Relaxed surfaces of W3SiOs2C (Fd-3m)

Miller indices refer to the conventional cell with roughly a = 11.3 Å. A slab's termination, or an adsorbate's site, needn't be the most stable one. Unless it was free, the lattice is the bulk crystal's, which may come from another functional.

A (111) slab (8 C, 16 Os, 8 Si and 24 W atoms), relaxed in PBEsol with the first 18 atoms held:
56
Lattice="8.0352 0 0 -4.0176 6.9587 0 0 0 27.8614" pbc="T T F"
Os -0.648 1.945 12.555
Os 4.666 1.945 12.555
Os 2.009 6.547 12.555
W 2.009 1.694 12.733
W 0.462 4.372 12.733
W 3.555 4.372 12.733
Os -2.009 5.799 13.084
Si 0 0 13.931
Si 4.018 0 13.931
Si -2.009 3.479 13.931
C 2.009 3.479 13.931
Os 6.026 1.16 14.777
W 0.462 2.587 15.128
W 3.555 2.587 15.128
W 2.009 5.265 15.128
Os 2.009 0.411 15.306
Os -0.648 5.013 15.306
Os 4.666 5.013 15.306
C -2.009 5.799 7.722
Os 2.009 3.479 8.293
W 2.009 0.592 8.713
W -0.492 4.923 8.713
W 4.509 4.923 8.713
Os 4.715 0.403 8.842
Os 7.338 0.403 8.842
Os 6.026 2.674 8.842
W 0.424 2.564 10.091
W 3.594 2.564 10.091
W 2.009 5.31 10.091
C 2.009 1.175 10.696
Si 6.026 1.16 10.701
C 0.013 4.632 10.696
C 4.005 4.632 10.696
W -2.009 3.951 11.121
W -3.609 6.723 11.121
W -0.409 6.723 11.121
W 4.379 0.209 16.742
W 7.674 0.209 16.742
W 6.026 3.062 16.742
C -0.041 2.296 17.186
C 4.059 2.296 17.186
C 2.009 5.847 17.186
Si -2.009 5.799 17.315
W 2.009 1.876 17.602
W 0.62 4.281 17.602
W 3.397 4.281 17.602
W -0.502 2.03 19.148
W 4.519 2.03 19.148
Os -2.009 4.15 19.143
W 2.009 6.378 19.148
Os -3.437 6.623 19.143
Os -0.581 6.623 19.143
Os 2.009 3.479 19.884
Si 2.009 1.218 20.26
Si 0.051 4.61 20.26
Si 3.967 4.61 20.26

A (111) slab (8 C, 16 Os, 8 Si and 24 W atoms), relaxed in PBEsol with the first 21 atoms held:
56
Lattice="8.0352 0 0 -4.0176 6.9587 0 0 0 27.0149" pbc="T T F"
W -2.009 4.013 11.093
W -3.555 6.692 11.093
W -0.462 6.692 11.093
Os -0.648 1.945 12.555
Os 4.666 1.945 12.555
Os 2.009 6.547 12.555
W 2.009 1.694 12.733
W 0.462 4.372 12.733
W 3.555 4.372 12.733
Os -2.009 5.799 13.084
Si 0 0 13.931
Si 4.018 0 13.931
Si -2.009 3.479 13.931
C 2.009 3.479 13.931
Os 6.026 1.16 14.777
W 0.462 2.587 15.128
W 3.555 2.587 15.128
W 2.009 5.265 15.128
Os 2.009 0.411 15.306
Os -0.648 5.013 15.306
Os 4.666 5.013 15.306
Si 0.043 2.344 7.583
Si 3.975 2.344 7.583
Si 2.009 5.749 7.583
C -2.009 5.799 7.678
Os 2.009 3.479 7.962
W 2.009 0.623 8.602
W -0.465 4.908 8.602
W 4.483 4.908 8.602
Os 4.667 0.375 8.781
Os 7.386 0.375 8.781
Os 6.026 2.73 8.781
W 0.594 2.662 10.254
W 3.424 2.662 10.254
W 2.009 5.113 10.254
Si 6.026 1.16 10.627
C 2.009 1.141 10.665
C -0.016 4.649 10.665
C 4.034 4.649 10.665
W 4.401 0.221 16.685
W 7.652 0.221 16.685
W 6.026 3.037 16.685
C 0.017 2.329 17.154
C 4.001 2.329 17.154
Si -2.009 5.799 17.188
C 2.009 5.78 17.154
W 2.009 1.617 17.84
W 0.396 4.41 17.84
W 3.621 4.41 17.84
W -0.588 1.98 19.016
W 4.606 1.98 19.016
W 2.009 6.478 19.016
Os -2.009 4.259 19.091
Os -3.342 6.569 19.091
Os -0.676 6.569 19.091
Os 2.009 3.479 19.54

A (100) slab (8 C, 16 Os, 8 Si and 24 W atoms), relaxed in PBEsol:
56
Lattice="8.0352 0 0 0 8.0352 0 0 0 26.1035" pbc="T T F"
W 3.757 2.485 7.78
W 0.261 5.551 7.78
Os 5.857 1.274 8.303
Os 6.196 6.761 8.303
W 6.026 4.018 8.534
Si 0.05 0.19 8.578
Si 3.968 7.845 8.578
C 0.08 3.874 8.794
C 3.937 4.161 8.794
Os 2.065 1.379 9.175
Os 1.952 6.656 9.175
W 2.009 4.018 9.647
W 7.586 2.364 10.135
W 4.466 5.671 10.135
W 4.473 2.463 10.329
W 7.58 5.573 10.329
W 6.026 0 10.802
Os 3.39 0.053 11.114
Os 0.628 7.983 11.114
Si 1.988 2.006 11.577
Si 2.03 6.029 11.577
C 6.043 2.018 11.658
C 6.01 6.018 11.658
Os 0.621 3.98 12.104
Os 3.396 4.055 12.104
W 6.026 4.018 12.563
W 7.582 1.553 13.003
W 4.471 6.482 13.003
W 4.473 1.555 13.1
W 7.579 6.48 13.1
W 2.009 0 13.54
Os 2.047 2.63 14
Os 1.971 5.405 14
C 4.009 0.017 14.445
C 0.009 8.018 14.445
Si 4.02 3.996 14.526
Si 8.033 4.039 14.526
Os 6.079 2.637 14.99
Os 5.974 5.398 14.99
W 6.026 0 15.301
W 0.454 1.554 15.775
W 3.564 6.481 15.775
W 3.663 1.56 15.969
W 0.355 6.475 15.969
W 2.009 4.018 16.456
Os 7.405 3.961 16.928
Os 4.647 4.074 16.928
C 2.152 2.089 17.309
C 1.866 5.946 17.309
Si 5.836 2.059 17.525
Si 6.217 5.977 17.525
W 2.009 0 17.569
Os 7.3 0.169 17.8
Os 4.753 7.866 17.8
W 0.476 2.269 18.323
W 3.542 5.766 18.323

A (110) slab (12 C, 24 Os, 12 Si and 36 W atoms), relaxed in PBEsol with the first 28 atoms held:
84
Lattice="8.0352 0 0 0 11.3635 0 0 0 25.432" pbc="T T F"
Os 2.009 5.224 11.388
Os 6.026 6.14 11.388
W 4.48 1.42 11.573
W 7.573 1.42 11.573
W 0.462 9.943 11.573
W 3.555 9.943 11.573
Si 2.009 2.841 12.036
C 6.026 2.841 12.036
C 2.009 8.523 12.036
Si 6.026 8.523 12.036
W 4.48 4.261 12.498
W 7.573 4.261 12.498
W 0.462 7.102 12.498
W 3.555 7.102 12.498
Os 2.009 0.458 12.684
Os 6.026 10.905 12.684
Si 0 0 14.044
Si 4.018 0 14.044
W 6.026 2.074 14.044
Os 0.648 2.383 14.044
Os 3.37 2.383 14.044
W 2.009 4.915 14.044
C 0 5.682 14.044
C 4.018 5.682 14.044
W 6.026 6.448 14.044
Os 4.666 8.981 14.044
Os 7.387 8.981 14.044
W 2.009 9.289 14.044
Os 2.009 0.65 7.493
Os 6.026 10.713 7.493
C 6.026 2.722 7.814
Si 2.009 2.951 7.781
Si 6.026 8.413 7.781
C 2.009 8.642 7.814
W 4.513 4.13 7.893
W 7.539 4.13 7.893
W 0.496 7.234 7.893
W 3.522 7.234 7.893
W 4.576 1.31 8.522
W 7.477 1.31 8.522
Os 2.009 5.281 8.543
Os 6.026 6.083 8.543
W 0.558 10.053 8.522
W 3.459 10.053 8.522
W 2.009 0.865 9.97
Os 0.689 3.299 9.988
Os 3.329 3.299 9.988
W 6.026 3.482 10.037
W 2.009 7.881 10.037
Os 4.707 8.064 9.988
Os 7.346 8.064 9.988
W 6.026 10.498 9.97
C 0 0 10.07
C 4.018 0 10.07
Si 0 5.682 10.077
Si 4.018 5.682 10.077
Os 2.009 0.464 15.387
Os 6.026 10.899 15.387
W 4.481 4.3 15.554
W 7.572 4.3 15.554
W 0.463 7.064 15.554
W 3.554 7.064 15.554
C 6.026 2.883 15.99
C 2.009 8.48 15.99
Si 2.009 2.831 16.058
Si 6.026 8.533 16.058
W 4.518 1.494 16.557
W 7.535 1.494 16.557
W 0.501 9.869 16.557
W 3.517 9.869 16.557
Os 2.009 5.155 16.862
Os 6.026 6.208 16.862
W 6.026 3.782 17.814
W 2.009 7.582 17.814
W 2.009 0.58 17.855
W 6.026 10.784 17.855
Os 0.624 3.225 18.003
Os 3.393 3.225 18.003
Os 4.642 8.138 18.003
Os 7.411 8.138 18.003
C 0 0 18.058
C 4.018 0 18.058
Si 0 5.682 18.114
Si 4.018 5.682 18.114

A (211) slab (20 C, 40 Os, 20 Si and 60 W atoms), relaxed in PBEsol with the first 49 atoms held:
140
Lattice="8.0352 0 0 0 19.6821 0 0 0 25.8038" pbc="T T F"
Si 0 0 10.849
Si 4.018 0 10.849
C 0 9.841 10.849
C 4.018 9.841 10.849
W 0.462 2.838 11.116
W 3.555 2.838 11.116
W 0.462 7.758 11.116
W 3.555 7.758 11.116
Os 0.648 14.497 11.223
Os 3.37 14.497 11.223
Os 6.026 1.376 11.261
W 6.026 9.399 11.475
W 6.026 14.319 11.475
Os 2.009 0.846 12.009
C 2.009 6.561 12.009
Si 6.026 6.561 12.009
Os 2.009 12.275 12.009
Si 2.009 16.402 12.009
C 6.026 16.402 12.009
W 6.026 3.723 12.543
W 6.026 18.484 12.543
Os 6.026 11.746 12.757
Os 0.648 18.306 12.795
Os 3.37 18.306 12.795
W 0.462 5.363 12.902
W 3.555 5.363 12.902
W 0.462 10.284 12.902
W 3.555 10.284 12.902
C 0 3.28 13.169
C 4.018 3.28 13.169
Si 0 13.121 13.169
Si 4.018 13.121 13.169
W 4.48 1.198 13.436
W 7.573 1.198 13.436
W 4.48 15.959 13.436
W 7.573 15.959 13.436
Os 4.666 7.936 13.543
Os 7.387 7.936 13.543
Os 2.009 14.497 13.58
W 2.009 2.838 13.795
W 2.009 7.758 13.795
Si 2.009 0 14.329
C 6.026 0 14.329
Os 6.026 5.714 14.329
C 2.009 9.841 14.329
Si 6.026 9.841 14.329
Os 6.026 13.968 14.329
W 2.009 11.924 14.863
W 2.009 16.844 14.863
Os 2.009 5.439 7.463
Os 2.009 13.987 7.518
Si 6.026 19.365 7.477
Si 2.009 10.008 7.593
C 2.009 19.402 7.642
C 6.026 9.341 8.119
Os 6.026 5.06 8.162
Os 0.605 11.931 8.166
Os 3.412 11.931 8.166
W 6.026 16.726 8.253
W 0.423 18.427 8.341
W 3.595 18.427 8.341
Si 0.007 6.522 8.392
Si 4.011 6.522 8.392
W 6.026 11.466 8.375
C 0.053 16.34 8.387
C 3.964 16.34 8.387
W 0.396 3.769 8.479
W 3.622 3.769 8.479
Os 2.009 7.828 8.724
W 4.543 14.343 8.806
W 7.509 14.343 8.806
Os 4.617 1.335 8.861
Os 7.436 1.335 8.861
W 4.166 9.376 8.855
W 7.887 9.376 8.855
W 2.009 1.143 9.142
W 2.009 15.84 9.144
Os 6.026 7.583 9.328
Si 6.026 3.209 9.644
C 2.009 3.262 9.719
Si 2.009 13.097 9.717
C 6.026 13.114 9.707
Os 6.026 18.781 9.821
W 2.009 5.43 10.219
W 2.009 10.26 10.332
Os 4.682 5.249 10.449
Os 7.371 5.249 10.449
Os 2.009 18.292 10.457
W 4.439 11.942 10.599
W 7.614 11.942 10.599
W 4.384 16.852 10.626
W 7.669 16.852 10.626
W 4.461 3.701 15.206
W 7.592 3.701 15.206
Os 2.009 5.137 15.159
Os 4.694 11.786 15.178
Os 7.359 11.786 15.178
W 4.481 18.55 15.251
W 7.571 18.55 15.251
Si 0.044 6.545 15.434
Si 3.974 6.545 15.434
C 4.043 16.402 15.443
C 8.01 16.402 15.443
W 0.469 9.458 15.724
W 3.549 9.458 15.724
W 0.342 14.265 15.685
W 3.675 14.265 15.685
Os 0.645 1.325 15.871
Os 3.373 1.325 15.871
Os 6.026 7.914 15.951
W 6.026 1.042 16.162
W 6.026 15.933 16.22
C 6.026 3.209 16.592
C 2.009 13.17 16.576
Si 2.009 3.348 16.822
Os 2.009 18.787 16.812
Os 2.009 7.322 16.898
W 6.026 5.322 17.03
Si 6.026 12.829 17.084
W 6.026 10.307 17.239
Os 0.494 5.217 17.438
Os 3.523 5.217 17.438
W 0.477 16.809 17.357
W 3.54 16.809 17.357
W 0.501 11.967 17.485
W 3.517 11.967 17.485
Os 6.026 18.22 17.478
W 4.407 2.786 17.817
W 7.646 2.786 17.817
W 4.329 7.884 17.8
W 7.724 7.884 17.8
W 2.009 9.686 17.932
Si 4.097 19.633 17.94
Si 7.956 19.633 17.94
C 4.11 9.972 17.999
C 7.943 9.972 17.999
W 2.009 14.617 17.987
Os 2.009 1.428 18.142
Os 4.746 14.578 18.122
Os 7.307 14.578 18.122

A (311) slab (12 C, 24 Os, 12 Si and 36 W atoms), relaxed in PBEsol with the first 35 atoms held:
84
Lattice="8.0352 0 0 -4.0176 13.3249 0 0 0 25.0186" pbc="T T F"
W 0.462 10.109 10.796
W 3.555 10.109 10.796
Os 2.009 5.842 10.862
Si 2.009 0.606 11.027
C 6.026 0.606 11.027
Si 0 7.268 11.027
Si 4.018 7.268 11.027
Os -2.009 8.694 11.193
W -0.462 4.427 11.258
W 4.48 4.427 11.258
Os 2.009 8.304 12.022
W -2.009 11.229 12.047
W 0.462 12.907 12.115
W 3.555 12.907 12.115
Os 0.648 2.227 12.298
Os 3.37 2.227 12.298
W 6.026 2.096 12.577
Si 2.009 4.24 12.74
C 6.026 4.24 12.74
C 0 10.902 12.74
C 4.018 10.902 12.74
W 6.026 6.384 12.904
Os 0.648 6.252 13.182
Os 3.37 6.252 13.182
W -0.462 8.898 13.366
W 4.48 8.898 13.366
W 2.009 10.575 13.434
Os 2.009 0.176 13.459
W -0.462 4.052 14.222
W 4.48 4.052 14.222
Os 2.009 13.11 14.288
Si 0 1.211 14.454
Si 4.018 1.211 14.454
C -2.009 7.874 14.454
Si 2.009 7.874 14.454
Si -0.046 13.181 7.368
Os -2.086 11.808 7.516
Si 8.007 0.043 7.551
Os 5.885 1.186 7.677
W 3.728 2.614 7.66
Si 6.018 6.318 7.754
C 1.978 6.494 7.909
W 0.339 10.463 8.09
W 3.659 10.501 8.076
Os 2.04 1.041 8.539
W 3.591 5.609 8.66
W 0.396 5.629 8.753
Os -0.611 8.234 8.819
Os 4.616 8.243 8.833
W 6.074 3.796 8.866
C 0.059 3.61 9.23
W 2.026 8.104 9.154
Si -2.003 10.225 9.266
C 2.003 10.33 9.324
C 3.97 3.659 9.371
W 1.993 12.545 9.452
Os -0.651 12.361 9.698
W -0.47 1.626 9.846
Os -3.394 12.3 9.774
W 4.519 1.642 9.982
W 1.938 3.235 10.05
Os 6.024 6.224 10.174
Os 2.016 2.647 14.628
W 4.483 11.679 14.641
W -0.402 11.643 14.711
W 1.99 5.232 15.489
W -0.5 6.853 15.566
W 4.484 6.903 15.572
W -1.852 9.537 15.677
Os 5.983 2.173 15.78
Os 0.716 9.318 15.809
Os 3.4 9.421 15.936
W 2.027 0.327 16.144
Si 1.863 11.456 16.247
C -1.826 11.572 16.285
W 6.016 4.695 16.362
C 0.08 4.967 16.359
C 3.923 5.016 16.362
Os 4.532 0.213 16.545
W 0.288 2.893 16.516
W 3.672 2.962 16.535
Os 7.455 0.143 16.554
Os 2.075 7.394 16.748
W 4.475 11.258 17.182

A (331) slab (16 C, 32 Os, 16 Si and 48 W atoms), relaxed in PBEsol with the first 43 atoms held:
112
Lattice="8.0352 0 0 4.0176 17.5123 0 0 0 24.8162" pbc="T T F"
Os 3.37 4.133 10.648
Os 8.683 4.133 10.648
W 6.026 4.433 10.577
W 3.555 10.954 10.629
W 8.498 10.954 10.629
W 2.009 1.668 11.229
Os 6.026 7.21 11.321
Os 10.044 13.038 11.279
C 4.018 0.922 11.405
C 8.035 0.922 11.405
Si 6.026 9.678 11.405
C 10.044 9.678 11.405
Os 2.009 6.318 11.531
Os 6.026 12.146 11.489
W 6.026 0.176 11.581
W 3.555 8.401 12.181
W 8.498 8.401 12.181
W 6.026 14.923 12.232
Os 8.683 15.223 12.162
Os 11.405 15.223 12.162
W 4.48 2.659 12.584
W 7.573 2.659 12.584
Si 2.009 4.148 12.708
C 6.026 4.148 12.708
Si 4.018 12.904 12.708
Si 8.035 12.904 12.708
W 4.48 5.636 12.832
W 7.573 5.636 12.832
W 10.044 10.885 13.184
W 4.48 17.406 13.236
W 7.573 17.406 13.236
Os 4.666 10.585 13.255
Os 7.387 10.585 13.255
W 6.026 8.12 13.836
Os 2.009 1.977 13.886
Os 10.044 13.662 13.928
C 4.018 7.374 14.012
C 8.035 7.374 14.012
C 6.026 16.13 14.012
Si 10.044 16.13 14.012
Os 6.026 1.085 14.096
Os 6.026 12.77 14.138
W 2.009 6.628 14.188
C 10.044 8.813 7.287
Si 6.026 8.994 7.354
W 3.537 7.428 7.673
W 8.516 7.428 7.673
Si 4.093 17.387 7.723
Si 7.96 17.387 7.723
W 3.416 10.298 7.909
W 8.637 10.298 7.909
Os 8.709 15.063 8.088
Os 11.378 15.063 8.088
W 6.026 15.607 8.196
W 4.524 4.55 8.366
W 7.528 4.55 8.366
Os 2.009 0.898 8.534
Os 6.026 6.625 8.529
C 6.026 3.148 8.638
Si 2.009 3.227 8.683
Os 2.009 5.672 8.744
C 4.089 12.103 8.661
C 7.963 12.103 8.661
W 10.044 12.651 8.68
Os 10.044 17.271 8.862
W 6.026 11.317 9.04
Os 4.725 8.821 9.532
Os 7.328 8.821 9.532
W 4.557 1.899 9.588
W 7.496 1.899 9.588
W 2.009 8.604 9.581
W 4.484 13.759 9.901
W 7.569 13.759 9.901
Si 10.044 15.231 10.107
Si 3.998 6.513 10.16
Si 8.055 6.513 10.16
C 6.026 15.212 10.159
W 4.596 16.775 10.32
W 7.457 16.775 10.32
W 6.026 3.955 14.792
Os 3.351 4.164 14.783
Os 8.701 4.164 14.783
W 4.494 14.898 14.797
W 7.558 14.898 14.797
C 10.044 10.518 15.231
W 3.662 9.053 15.319
W 8.391 9.053 15.319
Si 6.026 10.645 15.287
Si 3.943 1.7 15.474
Si 8.109 1.7 15.474
W 3.521 12.003 15.477
W 8.532 12.003 15.477
W 6.026 17.438 15.618
W 4.543 6.408 15.792
W 7.51 6.408 15.792
Os 8.713 16.945 15.831
Os 11.374 16.945 15.831
W 10.044 14.313 16.32
Os 2.009 2.7 16.544
Os 6.026 8.609 16.463
W 6.026 13.197 16.574
C 4.016 13.785 16.636
C 8.037 13.785 16.636
Os 6.026 1.815 16.655
Os 2.009 7.544 16.663
Si 2.009 5.153 16.83
C 6.026 5.208 16.767
W 4.504 3.812 17.002
W 7.549 3.812 17.002
W 10.044 10.087 17.191
Os 4.666 10.696 17.279
Os 7.386 10.696 17.279

A (210) slab (20 C, 40 Os, 20 Si and 60 W atoms), relaxed in PBEsol with the first 56 atoms held:
140
Lattice="11.3635 0 0 -5.6817 12.7047 0 0 0 28.3725" pbc="T T F"
W 7.102 6.302 11.766
Os -2.383 10.779 11.904
C 2.841 3.811 12.109
Si 8.523 3.811 12.109
W 4.261 5.425 12.059
Si 0 10.164 12.109
C 5.682 10.164 12.109
W 1.42 2.198 12.159
Os 2.383 9.549 12.314
W 9.943 1.321 12.452
Os -0.458 4.016 12.724
W -2.074 8.258 12.744
W 4.915 8.258 12.744
Os -0.458 12.5 12.765
W 4.261 2.491 13.037
Os 2.383 6.967 13.175
W 7.102 1.613 13.329
Si 2.841 0 13.38
C 8.523 0 13.38
Si 0 6.352 13.38
C 5.682 6.352 13.38
W 4.261 11.092 13.43
Os -2.383 5.738 13.585
W -4.261 10.214 13.722
Os 0.458 0.205 13.994
W 2.074 4.447 14.015
W 6.448 4.447 14.015
Os 0.458 8.688 14.035
W 1.42 11.384 14.307
Os 8.981 3.156 14.445
W -1.42 10.507 14.6
Si 0 2.541 14.65
C 5.682 2.541 14.65
W 7.102 7.28 14.7
C -2.841 8.893 14.65
Si 2.841 8.893 14.65
Os 2.383 1.926 14.855
W 4.261 6.403 14.993
W 4.915 0.635 15.285
W 9.289 0.635 15.285
Os -0.458 4.877 15.306
Os 5.224 9.098 15.265
W -1.42 7.573 15.578
Os -3.299 12.049 15.716
C 2.841 5.082 15.921
Si 8.523 5.082 15.921
W 1.42 6.695 15.87
C 0 11.434 15.921
Si 5.682 11.434 15.921
W 4.261 3.469 15.971
Os 3.299 10.819 16.126
W 7.102 2.591 16.263
Os 6.14 5.287 16.535
Os 0.458 1.066 16.576
W -3.607 9.529 16.556
W 0.766 9.529 16.556
W 4.159 3.931 7.765
Os 5.338 6.665 7.757
C 2.736 2.403 8.157
Si 5.573 9.096 8.235
Os -3.33 9.335 8.224
W 4.186 1.041 8.643
Os 3.227 8.338 8.638
W 1.448 3.97 8.763
Os -5.035 11.342 8.917
W 7.165 0.068 9.005
Os 6.064 2.618 8.954
Os 3.244 5.83 9.116
W 7.541 7.013 9.052
W 0.851 6.863 9.178
W 1.352 1.221 9.315
Si -2.733 11.44 9.32
C 2.878 11.339 9.399
Si 5.762 5.03 9.455
C -0.179 5.071 9.483
W 9.982 0.133 9.84
Os 8.127 4.514 9.792
W 1.491 9.804 9.788
W -1.538 9.034 9.937
Os -0.445 11.602 10.113
W -0.79 3.167 10.202
W 3.527 3.195 10.214
Os 5.212 7.402 10.223
Os 8.19 1.971 10.377
W 4.327 10.149 10.419
W 7.076 9.266 10.739
C 0.022 1.284 10.913
Si 5.739 1.291 10.949
W -1.471 6.022 10.851
C -2.849 7.647 10.859
Si 2.889 7.623 10.893
Os 3.314 0.63 11.031
W 1.405 5.126 11.217
Os 0.464 7.817 11.434
Os 6.181 3.631 11.458
W -4.831 12.034 11.485
W 2.121 12.092 11.517
W 1.382 3.709 16.783
Os 3.295 8.247 17.015
Si 2.873 1.228 17.206
C 8.489 1.264 17.186
W 9.917 2.904 17.211
C 0.006 7.579 17.171
Si 5.694 7.64 17.196
Os 8.039 7.024 17.26
W 1.419 12.301 17.271
W -1.393 11.456 17.521
W 3.603 5.746 17.776
Os 5.263 10.003 17.836
Os 5.253 1.396 17.884
W -0.731 5.706 17.924
W 4.248 12.663 18.062
Os 8.159 4.455 18.261
W -4.214 11.858 18.325
W -1.387 8.578 18.385
C -2.891 10.138 18.419
Os 3.367 3.207 18.515
C -0.058 3.772 18.53
Si 5.872 3.792 18.569
Si 2.824 10.043 18.616
W 1.397 7.676 18.751
W 7.596 1.757 18.994
W 0.826 1.903 19.067
Os 6.141 6.235 19.14
Os 0.477 10.387 19.209
W 1.497 4.852 19.384
W 7.135 8.848 19.417
Os 3.326 0.567 19.589
Si -2.697 6.602 19.568
W 4.317 7.974 19.578
C 0.07 0.114 19.667
C 2.781 6.508 19.864
Os 2.444 12.013 19.879
Si 5.742 0.032 20.038
W -1.895 10.86 20.023
W 4.224 5.012 20.236
W 4.85 11.092 20.182
Os 5.119 2.433 20.341
C 5.525 9.214 20.613
Si 2.641 2.783 20.802
